Relaxed structures: Fm-3m Ag(111) on Fd-3m Ca2Nb2O7(110)

11 cells of Ag(111) on 1 of Ca2Nb2O7(110), with [2-31] along [1-10]; the film is strained by +1.5% and −4.8% in the plane and +1.5% along its normal. The learned potential PET-MAD placed the film on the substrate, for up to three pairs of terminations. DFT then relaxed up to 6 Å on each side of the interface, with the rest of the substrate held and the rest of the film rigid, and the same atoms of each slab alone.

The interface (Ag55Ca20Nb20O70), relaxed in r2SCAN+rVV10:
165
Lattice="7.3645 0 0 0 10.415 0 0 0 44.8" pbc="T T F"
O 1.492 2.868 6.949
O 5.863 2.868 6.957
Nb 7.36 3.786 7.45
Ca 3.673 4.006 7.505
O 1.39 5.416 7.719
O 5.986 5.421 7.718
O 3.684 6.147 8.907
Ca 1.875 1.319 9.158
Ca 5.483 1.318 9.161
O 3.678 2.783 9.228
O 0 7.291 9.182
O 3.681 10.117 9.217
O 0.001 3.284 9.259
Nb 1.745 6.417 9.273
Nb 5.614 6.416 9.275
O 7.363 0.307 9.427
O 2.253 7.931 10.43
O 5.115 7.932 10.432
O 1.471 5.232 10.666
O 5.891 5.231 10.667
Nb 3.682 9.238 10.811
Ca 0.001 9.172 10.969
Nb 0 3.808 11.149
Ca 3.682 3.805 11.191
O 2.259 0.065 11.486
O 5.102 0.066 11.489
O 1.462 2.675 11.462
O 5.9 2.676 11.459
O 0 0.596 12.894
Nb 1.841 1.302 12.894
Nb 5.523 1.302 12.894
O 3.682 2.008 12.894
O 0 4.612 12.894
O 3.682 5.207 12.894
Ca 1.841 6.509 12.894
Ca 5.523 6.509 12.894
O 0 7.811 12.894
O 3.682 8.407 12.894
O 2.262 0 14.314
O 5.102 0 14.314
O 1.42 2.604 14.314
O 5.945 2.604 14.314
Nb 0 3.906 14.735
Ca 3.682 3.906 14.735
Ca 0 9.113 14.735
Nb 3.682 9.113 14.735
O 1.42 5.207 15.156
O 5.945 5.207 15.156
O 2.262 7.811 15.156
O 5.102 7.811 15.156
O 0 0 16.576
Ca 1.841 1.302 16.576
Ca 5.523 1.302 16.576
O 3.682 2.604 16.576
O 0 3.2 16.576
O 3.682 5.803 16.576
Nb 1.841 6.509 16.576
Nb 5.523 6.509 16.576
O 0 7.215 16.576
O 3.682 9.819 16.576
O 1.42 5.207 17.996
O 5.945 5.207 17.996
O 2.262 7.811 17.996
O 5.102 7.811 17.996
Nb 0 3.906 18.417
Ca 3.682 3.906 18.417
Ca 0 9.113 18.417
Nb 3.682 9.113 18.417
O 2.262 0 18.838
O 5.102 0 18.838
O 1.42 2.604 18.838
O 5.945 2.604 18.838
O 0.014 0.634 20.244
Nb 5.559 1.221 20.231
Nb 1.92 1.256 20.232
O 3.692 2.054 20.23
O 3.684 5.28 20.209
Ca 1.892 6.659 20.224
Ca 5.475 6.661 20.226
O 0.001 4.699 20.262
O 0.001 7.879 20.298
O 3.684 8.486 20.254
O 2.267 0.068 21.677
O 5.095 0.07 21.673
O 1.446 2.668 21.658
O 5.925 2.668 21.652
Ca 3.696 3.843 21.892
Nb 0.002 3.817 21.963
Ca 0.011 9.18 22.233
Nb 3.688 9.245 22.405
O 1.514 5.254 22.47
O 5.858 5.257 22.472
O 2.243 7.947 22.688
O 5.13 7.954 22.696
O 0.003 0.34 23.73
O 3.695 2.84 23.866
O 7.353 3.386 23.873
Nb 1.759 6.42 23.864
Nb 5.617 6.419 23.872
Ca 1.873 1.374 23.961
Ca 5.507 1.38 23.976
O 0.008 7.273 23.999
O 3.685 10.129 23.979
O 3.685 6.238 24.27
O 1.424 5.32 25.367
O 5.947 5.339 25.379
Ca 3.694 4.088 25.577
Nb 0.027 3.753 25.728
O 1.497 2.686 26.069
O 5.893 2.74 26.124
Ag 5.467 6.063 28.289
Ag 6.823 0.344 28.387
Ag 4.136 1.297 28.439
Ag 1.479 2.26 28.386
Ag 0.761 5.141 28.413
Ag 2.796 7.003 28.394
Ag 0.111 7.964 28.374
Ag 4.802 8.895 28.354
Ag 2.135 9.822 28.364
Ag 6.103 3.232 28.482
Ag 3.438 4.211 28.617
Ag 1.138 0.679 30.766
Ag 5.835 1.613 30.801
Ag 3.157 2.554 30.825
Ag 0.48 3.518 30.779
Ag 5.166 4.485 30.843
Ag 7.146 6.383 30.787
Ag 4.486 7.306 30.76
Ag 1.798 8.263 30.788
Ag 6.486 9.201 30.792
Ag 3.815 10.13 30.802
Ag 2.447 5.455 30.863
Ag 5.535 0.053 33.181
Ag 2.857 1 33.181
Ag 0.179 1.946 33.181
Ag 4.865 2.893 33.181
Ag 2.187 3.84 33.181
Ag 6.874 4.787 33.181
Ag 4.196 5.734 33.181
Ag 1.518 6.681 33.181
Ag 6.204 7.627 33.181
Ag 3.526 8.574 33.181
Ag 0.848 9.521 33.181
Ag 7.164 0.352 35.555
Ag 4.486 1.298 35.555
Ag 1.808 2.245 35.555
Ag 6.495 3.192 35.555
Ag 3.817 4.139 35.555
Ag 1.139 5.086 35.555
Ag 5.825 6.032 35.555
Ag 3.147 6.979 35.555
Ag 0.469 7.926 35.555
Ag 5.156 8.873 35.555
Ag 2.478 9.82 35.555
Ag 1.417 0.647 37.957
Ag 6.103 1.594 37.957
Ag 3.425 2.541 37.957
Ag 0.747 3.488 37.957
Ag 5.434 4.434 37.957
Ag 2.756 5.381 37.957
Ag 0.078 6.328 37.957
Ag 4.764 7.275 37.957
Ag 2.086 8.222 37.957
Ag 6.773 9.169 37.957
Ag 4.095 10.115 37.957

The strained slab of Fm-3m Ag(111) alone (Ag55), relaxed in r2SCAN+rVV10:
55
Lattice="7.3645 0 0 0 10.415 0 0 0 23.04" pbc="T T F"
Ag 6.934 0.441 6.748
Ag 4.257 1.386 6.746
Ag 1.579 2.333 6.744
Ag 6.265 3.28 6.743
Ag 3.588 4.225 6.748
Ag 0.91 5.173 6.744
Ag 5.596 6.12 6.748
Ag 2.917 7.067 6.748
Ag 0.24 8.014 6.747
Ag 4.927 8.961 6.746
Ag 2.248 9.908 6.746
Ag 1.202 0.735 9.144
Ag 5.889 1.682 9.144
Ag 3.211 2.628 9.144
Ag 0.533 3.575 9.142
Ag 5.218 4.522 9.143
Ag 2.539 5.47 9.145
Ag 7.227 6.416 9.143
Ag 4.549 7.363 9.143
Ag 1.871 8.31 9.144
Ag 6.557 9.257 9.145
Ag 3.88 10.203 9.144
Ag 5.518 0.085 11.521
Ag 2.84 1.032 11.521
Ag 0.162 1.979 11.521
Ag 4.848 2.926 11.521
Ag 2.17 3.873 11.521
Ag 6.857 4.819 11.521
Ag 4.179 5.766 11.521
Ag 1.501 6.713 11.521
Ag 6.187 7.66 11.521
Ag 3.509 8.607 11.521
Ag 0.831 9.554 11.521
Ag 7.148 0.384 13.895
Ag 4.47 1.331 13.895
Ag 1.792 2.278 13.895
Ag 6.478 3.224 13.895
Ag 3.8 4.171 13.895
Ag 1.122 5.118 13.895
Ag 5.809 6.065 13.895
Ag 3.131 7.012 13.895
Ag 0.453 7.959 13.895
Ag 5.139 8.905 13.895
Ag 2.461 9.852 13.895
Ag 1.4 0.68 16.297
Ag 6.086 1.627 16.297
Ag 3.408 2.573 16.297
Ag 0.73 3.52 16.297
Ag 5.417 4.467 16.297
Ag 2.739 5.414 16.297
Ag 0.061 6.361 16.297
Ag 4.747 7.307 16.297
Ag 2.069 8.254 16.297
Ag 6.756 9.201 16.297
Ag 4.078 10.148 16.297
